Relaxed surfaces of Cd2GeO4 (Pna21)

Miller indices refer to the conventional cell with roughly a = 6.7 Å, b = 9.3 Å, c = 5.8 Å. A slab's termination, or an adsorbate's site, needn't be the most stable one. Unless it was free, the lattice is the bulk crystal's, which may come from another functional.

A (010) slab (16 Cd, 8 Ge and 32 O atoms), relaxed in r2SCAN+rVV10 with the first 32 atoms held:
56
Lattice="5.8122 0 0 0 6.6943 0 0 0 33.327" pbc="T T F"
O 5.319 6.167 11.857
O 2.879 3.294 12.02
O 5.785 3.401 11.972
O 2.413 0.528 12.135
Cd 0.182 1.39 12.7
Ge 5.734 4.834 12.942
O 1.353 5.035 13.959
O 4.468 4.864 14.198
Cd 2.91 3.267 14.268
Cd 2.91 6.614 14.391
O 4.468 1.517 14.462
O 1.353 1.687 14.701
Ge 5.734 1.487 15.718
Cd 0.182 4.737 15.959
O 2.413 3.875 16.525
O 2.879 6.641 16.639
O 5.785 0.054 16.688
O 5.319 2.819 16.802
Cd 3.089 1.957 17.368
Ge 2.828 5.207 17.609
O 4.26 5.007 18.626
Cd 0.004 0.08 18.936
O 1.562 5.177 18.865
O 1.562 1.83 19.129
Cd 0.004 3.427 19.059
O 4.26 1.66 19.368
Ge 2.828 1.86 20.385
Cd 3.089 5.304 20.627
O 5.319 6.167 21.192
O 5.785 3.401 21.307
O 2.879 3.294 21.355
O 2.413 0.528 21.47
O 2.708 3.653 7.296
O 2.783 6.499 7.267
Cd 2.829 1.726 7.894
Ge 2.815 5.082 8.224
O 4.262 5.078 9.327
O 1.521 5.134 9.505
Cd 5.783 0.029 9.696
O 1.419 1.8 9.849
Cd 5.747 3.481 9.766
O 4.2 1.682 9.944
Ge 2.791 1.867 11.017
Cd 3.027 5.304 11.261
Cd 0.121 1.39 22.066
Ge 5.697 4.827 22.31
O 1.294 5.012 23.383
O 4.325 4.894 23.478
Cd 2.841 3.213 23.561
Cd 2.877 6.665 23.631
O 4.427 1.56 23.822
O 1.356 1.616 24
Ge 5.721 1.612 25.103
Cd 5.735 4.968 25.433
O 5.615 3.041 26.031
O 5.689 0.195 26.06

A (100) slab (16 Cd, 8 Ge and 32 O atoms), relaxed in r2SCAN+rVV10 with the first 22 atoms held:
56
Lattice="5.8122 0 0 0 9.3349 0 0 0 27.9293" pbc="T T F"
Cd 0.182 3.963 12.008
Ge 5.734 0.946 12.104
O 4.468 2.202 12.135
O 1.353 1.963 12.305
O 4.26 6.63 12.277
O 1.562 6.869 12.447
Ge 2.828 5.613 12.478
Cd 3.089 8.631 12.575
O 5.319 9.196 13.437
Cd 2.91 2.395 13.884
O 2.879 4.643 13.911
O 5.785 4.692 14.018
Cd 0.004 6.94 14.045
O 2.413 0.139 14.492
Cd 0.182 0.704 15.355
O 4.468 2.466 15.482
Ge 5.734 3.722 15.452
O 4.26 7.372 15.624
O 1.353 2.705 15.652
O 1.562 7.133 15.795
Ge 2.828 8.389 15.825
Cd 3.089 5.372 15.922
Cd 2.856 2.439 7.617
O 4.05 4.323 7.601
O 2.066 0.479 7.973
O 1.228 3.761 8.244
Cd 5.782 0.296 8.637
O 4.375 7.975 8.598
Ge 5.359 3.832 8.699
O 4.697 2.196 9.022
Cd 2.703 5.4 9.006
Ge 2.83 8.615 9.096
O 1.7 7.267 9.176
O 5.2 4.856 10.122
O 3.003 0.159 10.597
Cd 5.752 7.041 10.584
Cd 2.902 2.34 10.651
O 0.139 9.238 10.76
O 2.369 4.519 11.124
O 5.275 4.815 16.805
O 3.045 0.097 17.169
Cd 2.846 2.294 17.345
Cd 5.808 6.995 17.278
O 0.097 9.176 17.333
O 2.294 4.478 17.807
Ge 5.736 0.72 18.833
O 4.606 2.068 18.754
Cd 5.609 3.935 18.923
O 1.791 7.139 18.907
Ge 2.453 5.503 19.23
O 1.469 1.36 19.332
Cd 2.876 9.039 19.292
O 4.134 5.574 19.685
O 4.972 8.855 19.956
O 1.144 5.011 20.329
Cd 5.762 6.895 20.313

A (010) slab (24 Cd, 12 Ge and 48 O atoms), relaxed in r2SCAN+rVV10 with the first 36 atoms held:
84
Lattice="5.8122 0 0 0 6.6943 0 0 0 42.6618" pbc="T T F"
Ge 5.734 1.487 15.718
Cd 0.182 4.737 15.959
O 2.413 3.875 16.525
O 2.879 6.641 16.639
O 5.785 0.054 16.688
O 5.319 2.819 16.802
Cd 3.089 1.957 17.368
Ge 2.828 5.207 17.609
O 4.26 5.007 18.626
Cd 0.004 0.08 18.936
O 1.562 5.177 18.865
O 1.562 1.83 19.129
Cd 0.004 3.427 19.059
O 4.26 1.66 19.368
Ge 2.828 1.86 20.385
Cd 3.089 5.304 20.627
O 5.319 6.167 21.192
O 5.785 3.401 21.307
O 2.879 3.294 21.355
O 2.413 0.528 21.47
Cd 0.182 1.39 22.035
Ge 5.734 4.834 22.277
O 1.353 5.035 23.294
O 4.468 4.864 23.533
Cd 2.91 3.267 23.603
Cd 2.91 6.614 23.726
O 4.468 1.517 23.796
O 1.353 1.687 24.035
Ge 5.734 1.487 25.053
Cd 0.182 4.737 25.294
O 2.413 3.875 25.86
O 5.785 0.054 26.023
O 2.879 6.641 25.974
O 5.319 2.819 26.137
Cd 3.089 1.957 26.702
Ge 2.828 5.207 26.944
O 2.703 3.658 7.28
O 2.78 6.487 7.255
Cd 2.8 1.723 7.833
Ge 2.793 5.078 8.223
O 4.228 5.073 9.345
O 1.485 5.128 9.491
Cd 5.75 0.02 9.715
O 1.387 1.788 9.797
Cd 5.723 3.476 9.784
O 4.186 1.683 9.888
Ge 2.771 1.848 10.945
Cd 2.987 5.285 11.26
O 5.29 6.203 11.911
O 2.803 3.262 11.955
O 5.702 3.418 12.008
O 2.407 0.53 12.076
Cd 0.214 1.419 12.711
Ge 5.699 4.856 12.967
O 1.346 5.035 13.95
Cd 2.905 3.26 14.229
O 4.443 4.869 14.228
Cd 2.909 6.619 14.382
O 4.468 1.522 14.461
O 1.36 1.686 14.702
O 4.266 5.008 27.959
O 1.562 5.172 28.201
Cd 0.003 0.075 28.279
O 1.537 1.825 28.434
Cd 5.812 3.434 28.433
O 4.252 1.659 28.712
Ge 2.793 1.838 29.695
Cd 3.12 5.276 29.951
O 5.313 6.164 30.585
O 2.796 3.277 30.654
O 5.709 3.433 30.706
O 2.384 0.491 30.751
Cd 0.081 1.41 31.401
Ge 5.677 4.846 31.717
O 1.28 5.011 32.774
Cd 2.816 3.219 32.878
O 4.293 4.906 32.865
Cd 2.844 6.674 32.946
O 4.391 1.567 33.171
O 1.322 1.621 33.317
Ge 5.699 1.616 34.439
Cd 5.707 4.972 34.829
O 5.686 0.208 35.407
O 5.61 3.036 35.382
